Relaxed structures: AlNb on amorphous Al2O3

The learned potential PET-MAD made the oxide and the electrode by melting and quenching. DFT then relaxed the atoms toward forces of 0.1 eV/Å.

A periodic stack of oxide and electrode (Al93Nb35O87), relaxed in r2SCAN:
215
Lattice="10.5 0 0 0 10.5 0 0 0 28.3769" pbc="T T T"
O 8.827 2.425 0.172
O 0.751 6.771 0.243
Al 1.53 3.072 0.344
O 4.295 10.255 0.347
O 8.982 5.853 0.411
O 6.383 6.738 0.392
O 8.772 8.374 0.381
Al 8.365 10.175 0.458
O 3.327 2.624 0.58
Al 4.621 1.382 0.663
O 0.162 4.064 0.977
O 1.717 9.485 0.985
Al 5.037 5.827 1.051
O 0.978 1.54 1.327
O 3.414 6.427 1.349
Al 7.38 7.811 1.318
O 6.85 9.425 1.482
Al 10.39 5.692 1.594
Al 8.97 2.344 1.935
O 8.46 0.644 1.986
O 5.715 1.447 2.045
O 7.675 3.49 2.477
O 5.701 5.143 2.485
Al 1.911 9.576 2.704
Al 6.804 0.11 2.772
O 1.038 6.294 2.82
Al 2.726 6.575 2.949
O 7.338 7.112 2.948
Al 0.934 1.381 3.103
Al 7.57 5.228 3.06
Al 6.302 2.624 3.215
O 9.324 5.543 3.183
O 10.119 2.576 3.268
O 2.622 0.571 3.353
O 0.311 10.14 3.386
O 2.662 8.231 3.601
O 3.266 5.262 3.96
O 5.988 9.483 4.067
O 7.093 1.331 4.153
O 5.016 3.245 4.21
Al 5.085 5.042 4.16
Al 0.025 6.226 4.297
Al 6.533 7.804 4.356
O 6.956 4.876 4.702
O 5.178 6.744 4.811
O 1.317 2.05 4.928
Al 10.449 3.151 4.918
Al 10.456 9.585 5.035
Al 2.532 0.828 5.135
O 0.316 7.807 5.066
O 0.708 4.787 5.189
Al 2.302 8.304 5.414
Al 2.487 4.987 5.574
Al 5.228 10.13 5.6
O 4.178 1.085 5.707
O 8.93 2.834 5.74
O 1.612 9.911 5.715
Al 7.729 1.382 5.821
O 9.058 10.308 5.82
Al 4.814 2.766 5.928
O 7.441 7.89 5.858
O 4.056 8.855 6.012
Al 7.695 4.093 6.13
O 2.703 6.703 6.115
O 3.645 3.976 6.333
O 6.525 2.763 6.436
Al 4.432 7.162 6.402
O 6.654 0.038 6.556
Al 7.929 9.335 6.838
O 8.415 5.455 6.942
Al 7.35 6.784 7.404
O 5.576 6.632 7.58
O 7.937 8.266 8.241
Nb 9.266 5.378 9.144
Al 8.796 2.677 9.18
Nb 2.179 8.105 9.295
Al 0.906 0.276 9.387
Al 2.586 5.223 9.363
Al 4.878 6.697 9.391
Al 0.784 3.07 9.626
Al 8.697 0.165 9.832
Al 5.846 1.473 9.893
Al 7.655 7.926 10.094
Nb 7.255 4.941 10.174
Nb 4.704 9.403 10.479
Nb 3.192 1.716 10.598
Nb 4.79 4.237 10.893
Al 0.562 6.214 10.918
Nb 10.338 8.809 11.176
Al 7.727 2.204 11.495
Al 2.22 9.863 11.485
Nb 3.038 7.245 11.572
Al 1.95 3.99 11.776
Nb 10.435 1.222 11.901
Nb 9.629 4.046 11.899
Nb 7.076 9.976 11.908
Nb 5.809 6.985 12.098
Nb 8.68 6.848 12.538
Nb 5.251 1.866 12.601
Al 6.941 4.448 12.836
Al 2.479 1.289 13.201
Nb 4.443 9.708 13.185
Nb 4.016 4.598 13.348
Al 9.181 9.62 13.55
Nb 1.061 5.946 13.714
Nb 1.219 8.639 13.785
Nb 8.238 1.972 14.068
Nb 0.885 3.261 14.213
Al 3.806 7.206 14.168
Al 6.952 8.536 14.35
Al 9.073 4.748 14.533
Al 0.276 0.743 14.791
Al 5.813 3.356 14.906
Al 5.855 0.795 15.2
Nb 6.518 6.003 15.228
Nb 9.351 7.287 15.522
Nb 3.296 2.272 15.559
Al 2.514 10.152 15.624
Nb 3.75 5.182 16.025
Nb 4.857 8.902 16.14
Nb 8.314 10.46 16.162
Al 9.396 2.691 16.435
Nb 0.955 4.708 16.412
Nb 2.021 7.384 16.362
Al 0.149 9.316 16.782
Al 8.407 5.104 17.155
Nb 7.175 7.726 17.214
Nb 6.643 2.718 17.328
Nb 1.046 1.379 17.45
Nb 4.112 0.903 17.61
Al 10.367 6.715 18.019
Nb 3.374 3.452 18.096
Al 5.742 5.267 18.106
Al 6.466 10.246 18.174
Nb 4.566 7.772 18.282
Al 2.368 9.446 18.305
Al 8.854 1.065 18.562
Nb 2.588 5.921 18.759
Al 0.562 3.749 18.9
Al 8.21 3.491 19.446
Al 5.44 2.119 19.61
Al 2.432 1.479 19.775
Al 10.398 1.725 20.511
O 2.362 6.048 20.877
O 9.928 7.435 20.932
O 8.034 4.226 21.152
O 5.926 1.72 21.252
O 5.16 4.317 21.413
Al 0.849 6.701 21.594
O 7.01 6.926 21.628
Al 6.697 5.233 21.692
Al 3.709 5.325 21.792
Al 8.578 7.863 21.908
Al 9.64 3.809 22.007
O 7.511 9.305 21.956
Al 6.734 0.359 22.096
O 0.296 5.166 22.432
Al 5.91 8.176 22.467
Al 5.905 2.945 22.612
O 4.332 6.915 22.585
O 5.232 9.902 22.714
O 1.471 7.709 22.948
O 7.221 1.638 23.245
O 2.941 4.426 23.195
O 6.4 4.646 23.444
O 9.136 7.563 23.626
O 4.704 2.204 23.713
O 9.239 3.502 23.66
Al 4.406 0.34 23.928
Al 1.258 4.797 23.88
Al 2.968 7.168 23.876
O 6.478 7.657 24.055
O 2.748 0.863 24.327
Al 3.039 2.824 24.283
Al 8.316 2.316 24.45
Al 5.898 6.02 24.476
Al 0.233 7.618 24.478
O 1.358 3.239 24.695
O 1.486 6.288 24.84
O 3.288 8.749 24.833
O 0.427 9.393 25.015
O 4.269 6.37 25.109
Al 8.019 7.641 25.083
Al 2.059 10.017 25.247
O 9.593 1.403 25.361
O 5.322 0.405 25.456
O 8.008 9.429 25.563
Al 5.373 2.156 25.739
O 7.096 2.522 25.739
O 3.909 3.157 25.841
Al 0.205 2.752 25.937
O 7.071 6.165 25.851
Al 9.573 10.21 25.927
O 9.602 7.383 26.091
Al 4.268 7.824 26.085
Al 6.496 9.943 26.402
O 9.89 4.129 26.511
O 5.666 8.501 26.721
O 2.117 10.217 26.98
O 1.092 2.069 27.298
Al 6.615 5.586 27.415
O 3.133 7.672 27.437
O 7.275 0.472 27.62
O 5.416 2.284 27.641
Al 7.288 2.344 27.572
Al 3.887 3.644 27.553
O 9.886 10.341 27.689
O 7.393 4.131 27.804
O 2.344 4.563 27.831
O 4.919 5.056 27.837
Al 9.731 7.208 27.825
Al 9.194 4.157 28.071
Al 0.956 0.472 28.223
Al 2.358 6.266 28.198
Al 3.02 9.299 28.19

A periodic stack of oxide and electrode (Al93Nb35O87), relaxed in r2SCAN:
215
Lattice="10.5 0 0 0 10.5 0 0 0 27.4009" pbc="T T T"
O 7.482 2.176 0.223
O 2.672 1.303 0.318
O 7.094 7.248 0.467
Al 8.608 0.889 0.816
Al 2.379 7.613 0.796
O 4.333 7.691 0.835
O 2.441 9.4 0.786
Al 0.592 9.674 0.874
O 5.444 3.443 0.96
Al 7.259 3.919 1.144
O 0.647 2.872 1.27
Al 1.69 4.415 1.403
O 0.583 7.966 1.553
O 2.358 6.128 1.744
Al 2.776 0.359 1.843
O 0.043 5.066 1.997
Al 7.414 7.003 2.229
O 6.912 5.339 2.287
O 8.96 0.473 2.433
Al 4.42 3.201 2.385
Al 9.955 3.459 2.439
O 1.112 0.178 2.47
O 8.216 3.344 2.49
Al 4.699 8.18 2.466
O 3.964 1.491 2.732
Al 0.16 6.677 2.676
O 2.899 4.015 2.799
O 6.408 8.314 2.912
O 8.941 7.087 3.127
O 3.854 9.516 3.293
O 4.265 6.8 3.418
Al 10.281 0.75 3.504
Al 2.881 5.711 3.457
O 5.364 3.715 3.792
O 10.298 2.518 3.907
Al 7.199 4.324 3.898
O 1.278 6.243 4.054
Al 4.513 0.677 4.202
O 6.221 0.236 4.474
Al 6.522 9.022 4.583
O 9.01 4.907 4.675
O 6.778 5.963 4.864
Al 8.545 6.647 4.906
Al 5.103 6.485 4.98
O 10.149 0.018 5.144
O 7.615 2.899 5.096
Al 3.442 8.916 5.146
Al 4.132 3.596 5.233
Al 9.358 3.28 5.25
O 3.803 5.311 5.255
O 7.94 8.442 5.325
O 5.109 8.241 5.379
O 3.414 0.12 5.477
O 4.94 2.034 5.626
Al 6.692 1.541 5.686
Al 1.122 6.654 5.782
O 10.005 7.362 5.763
O 2.292 7.923 5.849
O 2.654 2.965 6.031
Al 9.469 9.039 5.975
O 10.275 2.608 6.601
Al 0.002 0.818 6.804
Al 3.328 1.381 6.78
O 0.844 5.237 6.82
O 7.52 0.796 6.972
O 1.671 0.886 7.342
Al 1.362 3.511 7.258
O 9.885 9.772 7.504
Al 0.361 5.534 8.641
Al 7.453 0.819 8.726
Al 3.547 8.259 8.806
Al 4.114 2.919 8.992
Al 3.215 5.696 9.071
Al 4.462 0.389 9.248
Al 1.741 1.187 9.172
Al 7.256 4.167 9.508
Nb 9.638 2.638 9.626
Al 5.934 6.433 9.561
Nb 10.252 9.581 9.564
Nb 1.735 3.714 10.113
Nb 6.194 9.03 10.073
Nb 1.179 7.208 10.566
Nb 6.237 2.008 10.8
Nb 2.461 9.642 10.901
Al 8.892 7.569 10.969
Nb 4.701 4.526 11.118
Nb 9.854 4.707 11.23
Al 3.962 7.328 11.252
Nb 8.307 10.413 11.282
Nb 3.349 1.793 11.452
Nb 0.473 1.366 11.585
Al 7.307 4.924 12.167
Nb 4.934 10.117 12.198
Al 8.564 2.505 12.294
Al 2.031 5.33 12.332
Nb 6.4 7.518 12.272
Al 0.167 9.146 12.328
Nb 5.702 3.103 13.425
Al 2.101 0.245 13.491
Nb 10.058 6.441 13.515
Al 7.013 0.606 13.645
Al 4.495 5.71 13.593
Nb 2.732 7.956 13.634
Al 8.361 8.739 13.707
Nb 3.042 3.148 13.89
Nb 0.348 3.433 13.995
Nb 9.67 0.903 14.299
Nb 4.462 0.87 14.743
Nb 8.325 3.857 14.717
Al 6.813 6.072 14.786
Nb 5.682 8.612 14.789
Al 1.863 5.626 14.853
Al 0.323 8.926 14.963
Al 1.655 1.409 15.855
Al 3.917 6.647 16.02
Nb 2.927 9.378 16.015
Nb 6.776 1.877 16.144
Nb 5.236 4.034 16.052
Nb 8.829 7.331 16.143
Nb 7.982 9.971 16.174
Al 10.284 5.041 16.284
Nb 9.713 2.336 16.815
Nb 2.34 3.95 16.918
Nb 1.227 7.434 16.96
Al 4.062 1.651 17.36
Nb 6.328 7.022 17.376
Nb 5.446 9.719 17.416
Nb 7.696 4.68 17.458
Nb 10.397 10.213 17.486
Al 3.875 7.628 18.435
Al 8.015 1.053 18.52
Al 1.639 1.874 18.604
Al 4.638 4.95 18.595
Al 9.606 6.438 18.574
Al 8.105 8.787 18.577
Al 2.258 9.758 18.613
Al 10.325 3.98 18.863
Al 1.984 5.769 18.852
Al 4.502 10.359 19.896
O 7.792 1.534 20.277
O 8.25 8.321 20.338
O 2.765 9.898 20.436
O 2.371 2.37 20.486
O 4.865 4.282 20.525
O 5.072 1.424 20.619
O 10.292 3.508 20.7
Al 9.259 9.723 20.849
Al 9.314 2.061 21.035
Al 4.049 2.747 20.959
Al 7.907 6.7 21.017
O 10.45 0.718 21.124
O 5.588 9.686 21.173
Al 6.589 0.702 21.416
O 6.063 6.857 21.401
Al 1.315 10.132 21.385
Al 1.366 3.402 21.502
O 7.616 4.89 21.744
Al 5.865 5.134 21.681
O 0.097 8.812 21.752
O 2.307 4.786 21.952
Al 5.288 8.272 22.083
O 8.146 10.337 22.156
O 8.881 2.456 22.717
O 8.551 7.125 22.721
O 4.053 2.849 22.814
O 6.526 1.566 22.991
Al 8.579 4.154 23.032
O 3.808 8.34 23.138
O 1.813 10.32 23.093
O 1.147 2.656 23.157
Al 3.473 4.504 23.18
Al 9.962 8.099 23.217
O 5.159 5.14 23.375
Al 8.227 0.956 23.575
O 6.173 8.647 23.571
Al 5.157 2.013 23.938
O 10.019 4.772 23.899
Al 2.313 8.837 23.919
Al 1.012 1.104 24.004
Al 7.54 7.746 24.073
O 0.935 7.753 24.174
O 9.907 0.557 24.399
Al 0.948 3.891 24.407
Al 4.744 9.244 24.537
O 4.527 0.541 24.609
O 7.701 4.209 24.585
O 2.524 4.713 24.664
O 8.953 8.594 24.683
Al 6.038 4.9 24.986
O 7.589 0.399 25.157
O 7.012 6.562 25.308
O 5.442 3.129 25.401
O 3.09 9.297 25.43
O 1.906 1.431 25.474
Al 9.209 4.439 25.646
Al 9.288 10.081 25.84
O 0.112 3.349 25.911
Al 0.51 7.441 25.906
O 5.662 8.792 26.039
O 9.729 6.23 26.137
Al 3.332 0.494 26.177
O 4.779 5.793 26.166
Al 3.025 5.331 26.268
Al 6.57 10.255 26.439
O 2.049 6.828 26.584
O 0.101 8.987 26.61
Al 8.101 6.43 26.726
O 5.174 0.725 27.023
Al 5.798 2.355 27.003
Al 5.476 7.294 26.95
Al 1.109 2.145 27.075
O 8.019 4.708 27.112
O 2.457 4.067 27.277
O 10.241 0.775 27.354
O 8.036 9.933 27.351

A periodic stack of oxide and electrode (Al93Nb35O87), relaxed in r2SCAN:
215
Lattice="10.5 0 0 0 10.5 0 0 0 28.4193" pbc="T T T"
O 8.673 8.57 0.133
O 6.338 0.21 0.506
O 0.793 0.673 0.509
O 6.056 7.598 0.546
O 8.535 2.044 0.67
Al 6.729 6.023 0.744
Al 9.717 7.305 0.85
Al 6.968 9.048 0.782
Al 10.042 1.528 1.372
Al 3.683 6.078 1.409
Al 2.375 1.494 1.466
O 5.27 5.137 1.505
Al 2.27 8.815 1.605
O 8.304 6.479 1.686
O 0.737 7.759 1.826
Al 7.36 1.054 1.896
O 3.387 2.844 2.154
O 6.278 2.306 2.413
Al 5.059 3.498 2.443
O 3.485 7.679 2.352
O 2.591 10.421 2.377
O 0.867 2.177 2.497
O 2.418 5.271 2.457
O 7.269 9.673 2.466
O 9.123 0.959 2.808
Al 1.333 6.524 3.071
Al 8.581 6.07 3.329
O 10.317 5.719 3.403
Al 2.659 3.695 3.584
Al 10.44 1.39 3.894
O 4.386 4.249 3.959
O 8.198 4.495 4.016
Al 2.62 0.282 4.129
Al 7.161 8.953 4.052
Al 3.891 7.823 4.184
O 8.397 7.573 4.252
O 5.753 7.905 4.33
O 2.908 1.984 4.54
O 1.996 7.382 4.452
O 0.902 0.07 4.628
Al 10.181 4.449 4.656
O 3.663 9.531 4.771
O 1.505 4.423 4.902
O 10.144 2.689 4.998
O 7.231 10.201 5.369
O 5.667 2.395 5.611
Al 4.624 4.871 5.569
O 4.117 6.594 5.588
Al 7.721 4.373 5.733
Al 8.956 7.201 5.934
Al 3.989 2.172 5.986
O 6.284 5.36 5.978
O 9.266 5.43 6.006
Al 6.981 1.414 6.101
Al 5.787 7.195 6.069
Al 1.573 7.438 6.177
O 10.39 8.148 6.156
Al 0.525 9.855 6.285
O 8.128 2.789 6.473
O 3.532 3.836 6.544
Al 3.733 9.674 6.618
Al 1.836 4.371 6.7
O 7.462 7.746 6.664
Al 9.877 2.322 6.792
O 2.076 9.033 6.773
O 10.053 0.613 6.896
O 3.649 0.824 6.949
O 5.217 8.757 6.929
Al 6.887 9.393 7.116
O 1.751 6.068 7.252
O 0.572 3.43 7.507
O 6.914 0.575 7.647
Al 2.238 6.325 9.102
Al 7.724 0.558 9.217
Al 4.97 5.881 9.303
Al 7.349 6.878 9.319
Nb 0.056 3.736 9.724
Al 3.847 8.84 9.818
Al 0.077 0.392 9.916
Al 5.925 2.622 10.44
Al 7.84 4.394 10.416
Al 9.591 6.442 10.448
Nb 3.307 3.961 10.48
Al 2.814 0.688 10.603
Nb 1.263 8.468 10.642
Nb 8.508 8.996 10.777
Nb 8.8 1.89 11.145
Al 5.867 7.831 11.214
Nb 6.032 0.161 11.388
Nb 1.267 5.399 11.502
Al 3.499 6.809 11.507
Nb 1.261 2.618 11.882
Nb 5.441 4.926 11.918
Al 9.535 4.159 12.452
Nb 3.911 9.488 12.521
Nb 0.714 10.267 12.53
Al 4.28 2.158 12.624
Nb 7.556 6.148 12.708
Nb 9.661 7.849 13.014
Al 8.463 0.084 13.064
Nb 7.195 2.805 13.101
Al 1.879 7.678 13.399
Al 6.836 8.726 13.371
Nb 3.29 4.771 13.728
Nb 4.723 7.152 13.98
Al 5.786 0.526 14.138
Nb 9.712 2.027 14.414
Nb 2.014 2.078 14.381
Nb 0.733 4.893 14.494
Al 5.905 4.596 14.685
Nb 3.137 9.985 14.941
Nb 8.698 4.661 15.091
Nb 0.484 9.703 15.212
Al 7.085 6.87 15.35
Al 9.838 7.167 15.642
Nb 8.295 9.458 15.636
Nb 4.471 2.365 15.859
Nb 2.16 7.202 16.122
Nb 5.649 9.136 16.113
Nb 7.33 1.608 16.228
Al 2.573 4.424 16.461
Nb 1.524 1.78 16.705
Nb 4.755 6.045 16.793
Al 9.595 3.151 17.131
Al 9.683 0.637 17.239
Nb 7.135 4.386 17.336
Nb 3.042 9.403 17.441
Nb 0.144 5.527 17.579
Nb 0.156 8.637 17.759
Nb 7.943 7.056 17.858
Al 5.359 0.773 17.994
Al 7.579 9.786 18.256
Al 4.451 3.774 18.378
Al 5.292 8.136 18.631
Al 1.658 3.657 18.849
Nb 2.844 6.369 18.814
Al 2.953 1.318 18.876
Al 7.739 2.103 18.862
Al 8.798 4.75 19.454
Al 6.067 5.805 19.507
Al 1.915 8.977 19.73
Al 0.139 6.75 19.935
O 8.538 1.494 20.334
Al 8.285 10.146 20.866
Al 3.022 2.043 21.302
O 6.336 6.01 21.368
O 3.152 6.489 21.538
O 2.179 9.408 21.491
O 10.29 6.787 21.7
O 9.92 9.853 21.692
Al 7.792 4.927 21.803
O 4.638 1.343 21.86
Al 8.018 2.123 21.89
O 6.773 3.397 21.919
O 7.886 8.46 21.911
O 5.048 8.831 21.874
O 1.361 1.726 22.025
O 7.232 0.514 22.149
O 3.598 3.634 22.066
Al 6.363 7.616 22.105
Al 3.324 8.159 22.078
Al 0.964 10.485 22.248
Al 9.577 8.228 22.389
Al 5.189 2.926 22.457
Al 5.569 10.466 22.476
O 9.282 3.001 22.636
Al 2.877 5.164 22.659
Al 0.467 3.03 22.918
O 1.115 4.739 22.976
O 8.364 5.738 23.379
Al 10.245 5.907 23.588
O 3.07 7.988 23.782
O 6.064 7.314 23.88
O 10.314 7.716 23.982
O 0.81 10.174 23.963
O 3.1 1.31 24.155
O 5.467 2.785 24.165
O 3.889 5.379 24.22
O 5.444 10.416 24.209
O 0.629 2.493 24.579
Al 4.364 7.11 24.551
Al 7.285 6.295 24.743
Al 1.636 0.94 24.899
Al 4.582 1.422 24.988
Al 0.981 8.632 25.05
Al 4.932 4.169 25.157
O 10.256 5.189 25.32
O 6.263 5.171 25.529
Al 5.671 9.557 25.743
Al 0.201 3.546 25.9
O 2.224 9.672 25.953
O 3.973 3.038 26.093
O 8.354 6.909 26.075
O 1.767 7.187 26.103
O 4.574 8.098 26.062
O 7.263 9.385 26.296
O 4.896 0.468 26.508
O 10.345 9.262 26.512
O 1.43 1.445 26.621
Al 8.701 8.598 26.718
O 9.219 3.55 26.858
Al 9.07 5.434 26.855
Al 2.985 8.267 26.871
O 1.558 4.086 27.048
Al 2.662 2.642 27.116
Al 1.521 5.896 27.302
Al 1.191 10.277 27.381
O 6.219 2.692 27.71
Al 7.818 3.21 27.921
Al 5.263 1.307 27.997
O 10.338 6.198 27.993
O 7.702 5.018 28.091
O 2.94 6.392 28.264
O 2.358 9.12 28.323
O 3.437 1.662 28.409

A periodic stack of oxide and electrode (Al93Nb35O87), relaxed in r2SCAN:
215
Lattice="10.5 0 0 0 10.5 0 0 0 27.8802" pbc="T T T"
Al 4.361 1.65 0.115
O 8.745 5.21 0.329
O 7.849 2.535 0.441
O 8.099 10.352 0.41
Al 4.63 4.758 0.643
Al 7.452 6.514 0.808
O 5.71 6.054 0.981
O 5.072 3.043 1.076
O 2.924 5.046 1.074
O 4.369 0.339 1.329
O 3.586 8.057 1.259
Al 2.821 9.754 1.3
Al 0.616 1.669 1.433
Al 1.949 7.121 1.355
O 0.457 5.918 1.477
O 1.321 3.252 1.56
O 6.865 8.112 1.7
Al 6.707 2.76 1.827
O 1.313 8.735 2.03
Al 8.348 0.249 2.072
O 2.002 0.766 2.112
Al 5.15 7.597 2.058
O 9.707 1.386 2.485
O 8.18 6.251 2.501
O 6.816 1.07 2.557
Al 1.861 4.694 2.587
Al 5.234 0.307 2.838
O 9.069 9.332 2.784
Al 9.856 5.813 2.872
O 6.764 3.988 2.994
O 2.348 6.413 3.028
Al 8.023 7.959 3.074
Al 2.663 1.938 3.331
O 5.143 9.123 3.272
O 3.061 3.674 3.548
Al 0.294 8.769 3.513
O 5.037 6.545 3.606
O 0.36 4.683 3.8
O 4.21 1.26 3.925
O 9.78 7.283 3.954
Al 6.316 5.275 4.056
Al 10.169 1.154 4.175
O 1.264 1.869 4.437
Al 3.198 6.868 4.497
O 7.306 7.995 4.734
O 0.164 10.05 4.721
Al 5.659 8.703 4.917
O 1.72 8.074 4.983
O 8.658 0.992 5.07
Al 3.688 4.074 5.202
O 7.665 5.441 5.337
O 5.34 4.565 5.395
Al 0.835 4.828 5.525
O 2.579 5.438 5.504
Al 8.691 6.934 5.565
O 4.145 8.057 5.617
O 5.824 10.365 5.591
Al 4.524 1.255 5.745
Al 7.201 0.941 6.075
O 3.355 2.629 6.115
O 2.979 0.259 6.209
Al 1.74 1.768 6.198
O 6.071 2.26 6.238
O 10.316 6.082 6.218
Al 2.776 9.035 6.213
Al 9.591 10.242 6.268
Al 0.578 7.645 6.362
O 9.495 8.427 6.394
O 0.775 3.396 6.515
Al 6.793 4.09 6.48
O 0.194 1.05 6.938
O 8.334 3.23 7.228
O 8.13 0.078 7.309
O 1.704 8.373 7.477
Al 10.039 2.689 7.634
Al 7.68 3.44 8.998
Al 8.018 0.222 9.067
Al 6.584 5.823 9.099
Nb 1.401 8.511 9.568
Al 5.46 9.187 9.603
Al 10.333 4.423 9.872
Al 8.701 7.512 9.967
Al 1.049 2.105 10.104
Al 2.956 0.125 10.169
Nb 5.661 1.373 10.153
Al 3.329 7.311 10.904
Nb 10.131 9.675 10.895
Al 2.258 4.481 10.958
Nb 8.765 2.097 11.054
Nb 5.971 3.789 11.208
Nb 8.266 5.117 11.408
Nb 0.566 6.715 11.542
Nb 6.033 7.275 11.483
Nb 7.572 9.821 11.468
Nb 3.656 2.179 11.895
Al 4.888 9.932 12.117
Al 0.933 1.053 12.396
Nb 4.206 5.415 12.543
Nb 0.074 3.545 12.59
Al 8.574 7.557 12.58
Nb 2.234 9.291 12.568
Al 6.428 1.409 12.8
Al 8.98 0.968 13.644
Al 7.918 3.53 13.565
Nb 6.686 5.991 13.856
Nb 10.344 9.067 13.855
Nb 2.396 3.655 13.961
Nb 2.034 6.829 14.039
Al 5.288 3.409 14.103
Nb 4.434 8.087 14.127
Nb 9.817 5.672 14.203
Nb 6.952 9.328 14.303
Nb 4.071 0.816 14.526
Nb 1.341 1.297 14.965
Al 4.254 5.527 15.286
Al 9.73 3.197 15.436
Al 2.203 9.278 15.378
Nb 6.852 1.508 15.589
Al 8.453 7.435 15.871
Al 1.387 4.992 16.044
Nb 7.087 4.42 16.195
Al 0.471 7.431 16.174
Al 5.862 7.286 16.276
Nb 9.766 10.341 16.27
Nb 3.649 3.162 16.425
Al 4.917 9.738 16.609
Nb 3.115 7.285 17.045
Nb 2.642 0.732 17.318
Nb 8.604 2.115 17.682
Al 0.801 2.73 17.682
Nb 9.73 5.145 17.697
Nb 7.444 9.633 17.768
Nb 5.576 1.762 17.858
Nb 4.761 5.17 18.093
Al 1.422 9.082 18.124
Al 7.342 6.487 18.207
Al 2.004 5.138 18.59
Al 9.54 8.002 18.643
Nb 10.008 0.215 18.932
Al 5.354 7.902 18.887
Al 7.019 3.924 19.028
Al 3.329 2.838 19.08
Nb 4.157 10.224 19.343
O 10.033 6.553 19.632
Al 7.27 0.97 19.828
Al 2.896 7.722 19.787
Al 9.505 3.427 19.886
O 7.986 4.331 20.537
O 10.403 0.191 21.038
Al 0.033 6.573 21.305
O 1.732 7.796 21.338
Al 3.536 1.861 21.356
O 10.244 2.931 21.537
O 7.712 1.5 21.578
O 3.756 0.151 21.661
Al 0.64 9.237 21.666
Al 9.457 1.363 21.897
O 1.385 5.48 21.942
O 9.773 8.138 21.998
O 4.98 2.698 22.063
Al 7.743 5.166 22.063
O 6.8 6.723 22.291
O 9.404 5.679 22.432
O 2.516 2.941 22.548
Al 0.966 3.84 22.462
Al 6.637 2.463 22.64
Al 8.164 7.883 22.845
Al 2.424 6.733 22.868
O 3.895 5.544 23.037
O 3.889 7.998 22.957
Al 4.004 3.791 23.067
Al 3.424 9.734 23.136
O 1.564 9.912 23.09
O 7.147 4.008 23.163
Al 5.239 6.798 23.275
O 7.375 9.322 23.274
O 9.509 0.725 23.58
O 6.574 1.376 24.043
O 0.314 4.144 24.082
Al 7.851 0.149 24.212
Al 10.033 5.888 24.21
O 1.099 6.917 24.233
Al 0.553 0.203 24.334
O 8.58 7.073 24.356
O 4.013 0.093 24.642
O 4.675 3.3 24.616
O 5.843 6.249 24.858
Al 5.09 1.534 25
O 1.061 1.653 25.264
O 3.183 8.084 25.517
Al 0.186 3.22 25.566
Al 5.28 4.682 25.632
Al 7.634 6.319 25.677
O 0.8 9.648 25.708
Al 1.501 7.936 25.766
O 9.436 5.487 25.892
O 8.18 10.438 25.923
O 9.11 2.674 26.182
Al 4.051 9.395 26.174
O 6.895 4.688 26.371
Al 1.524 0.665 26.744
O 5.383 1.512 26.657
O 5.641 9.225 26.724
O 0.875 4.214 26.902
O 4.057 4.52 26.876
O 7.709 7.456 27.106
Al 7.298 9.251 27.089
Al 8.747 1.163 27.2
Al 8.211 3.87 27.169
O 1.081 7.096 27.299
O 2.771 10.047 27.376
O 2.69 2.084 27.462
Al 10.409 5.706 27.497
O 0.07 1.047 27.766
Al 2.306 3.787 27.798
